Relaxed structures: Fm-3m PtIn2(111) on P-3m1 SnSe2(0001)

3 cells of PtIn2(111) on 4 of SnSe2(0001), with [11-2] along [11-20]; the film is strained by −2.0% and −2.0% in the plane and +2.7% along its normal. The learned potential PET-MAD placed the film on the substrate, for up to three pairs of terminations. DFT then relaxed up to 6 Å on each side of the interface, with the rest of the substrate held and the rest of the film rigid, and the same atoms of each slab alone.

The interface (24 In, 12 Pt, 32 Se and 16 Sn atoms), relaxed in r2SCAN+rVV10:
84
Lattice="7.669 0 0 -3.8345 6.6416 0 0 0 50.4" pbc="T T F"
Se 1.925 1.112 6.614
Se 5.759 1.112 6.614
Se 0.008 4.433 6.614
Se 3.842 4.433 6.614
Sn 0.008 0.003 8.182
Sn 3.842 0.003 8.182
Sn -1.909 3.324 8.182
Sn 1.925 3.324 8.182
Se 0.005 2.217 9.756
Se 3.839 2.217 9.756
Se -1.912 5.537 9.756
Se 1.922 5.537 9.756
Se 1.917 1.107 12.789
Se 5.752 1.107 12.789
Se 0 4.428 12.789
Se 3.835 4.428 12.789
Sn 0 0 14.364
Sn 3.834 0 14.364
Sn -1.917 3.321 14.364
Sn 1.917 3.321 14.364
Se 0 2.214 15.94
Se 3.835 2.214 15.94
Se -1.917 5.535 15.94
Se 1.917 5.535 15.94
Se 1.917 1.107 19.009
Se 5.752 1.107 19.009
Se 0 4.428 19.009
Se 3.835 4.428 19.009
Sn 0 0 20.585
Sn 3.834 0 20.585
Sn -1.917 3.321 20.585
Sn 1.917 3.321 20.585
Se 0 2.214 22.16
Se 3.835 2.214 22.16
Se -1.917 5.535 22.16
Se 1.917 5.535 22.16
Se 1.895 1.065 25.137
Se 5.747 1.103 25.103
Se 3.876 4.429 25.14
Se -0.035 4.463 25.14
Sn 1.91 3.32 26.595
Sn 3.856 0.025 26.707
Sn 7.631 0.008 26.707
Sn 5.754 3.282 26.712
Se -1.924 5.535 28.27
Se -0.033 2.22 28.526
Se 3.826 2.19 28.518
Se 1.935 5.556 28.513
In 5.728 1.102 30.4
In 1.893 3.334 30.502
In -1.941 5.539 30.855
Pt 0.577 1.127 31.645
Pt 4.45 3.28 31.648
Pt 0.642 5.553 31.659
In 3.163 5.519 32.549
In 3.155 1.115 32.552
In -0.653 3.321 32.552
In 0.614 1.125 34.383
In 4.452 3.327 34.384
In 0.623 5.544 34.39
Pt 3.172 1.113 35.326
Pt -0.665 3.337 35.328
Pt 3.185 5.549 35.323
In 5.73 1.115 36.309
In 1.895 3.329 36.309
In -1.939 5.543 36.309
In 3.173 1.116 38.12
In -0.662 3.33 38.12
In 3.173 5.543 38.12
Pt 5.731 1.116 39.108
Pt 1.896 3.33 39.108
Pt -1.938 5.544 39.108
In 0.619 1.117 40.089
In 4.454 3.331 40.089
In 0.619 5.545 40.089
In 5.732 1.116 41.883
In 1.897 3.33 41.883
In -1.937 5.544 41.883
Pt 0.62 1.115 42.89
Pt 4.454 3.329 42.89
Pt 0.62 5.543 42.89
In 3.177 1.115 43.798
In -0.658 3.329 43.798
In 3.177 5.543 43.798

The strained slab of Fm-3m PtIn2(111) alone (24 In and 12 Pt atoms), relaxed in r2SCAN+rVV10:
36
Lattice="7.669 0 0 -3.8345 6.6416 0 0 0 26.88" pbc="T T F"
In 5.727 1.111 6.831
In 1.892 3.325 6.831
In -1.942 5.539 6.831
Pt 0.61 1.105 7.804
Pt 4.445 3.319 7.804
Pt 0.61 5.533 7.804
In 3.166 1.105 8.777
In -0.668 3.319 8.777
In 3.166 5.533 8.777
In 0.616 1.12 10.577
In 4.451 3.334 10.577
In 0.616 5.548 10.577
Pt 3.173 1.121 11.56
Pt -0.662 3.335 11.56
Pt 3.173 5.549 11.56
In 5.726 1.118 12.527
In 1.892 3.332 12.527
In -1.942 5.545 12.527
In 3.169 1.118 14.339
In -0.665 3.332 14.339
In 3.169 5.546 14.339
Pt 5.727 1.118 15.326
Pt 1.893 3.332 15.326
Pt -1.942 5.546 15.326
In 0.616 1.119 16.307
In 4.45 3.333 16.307
In 0.616 5.547 16.307
In 5.728 1.118 18.102
In 1.894 3.332 18.102
In -1.941 5.546 18.102
Pt 0.617 1.117 19.108
Pt 4.451 3.331 19.108
Pt 0.617 5.545 19.108
In 3.173 1.118 20.017
In -0.661 3.331 20.017
In 3.173 5.545 20.017
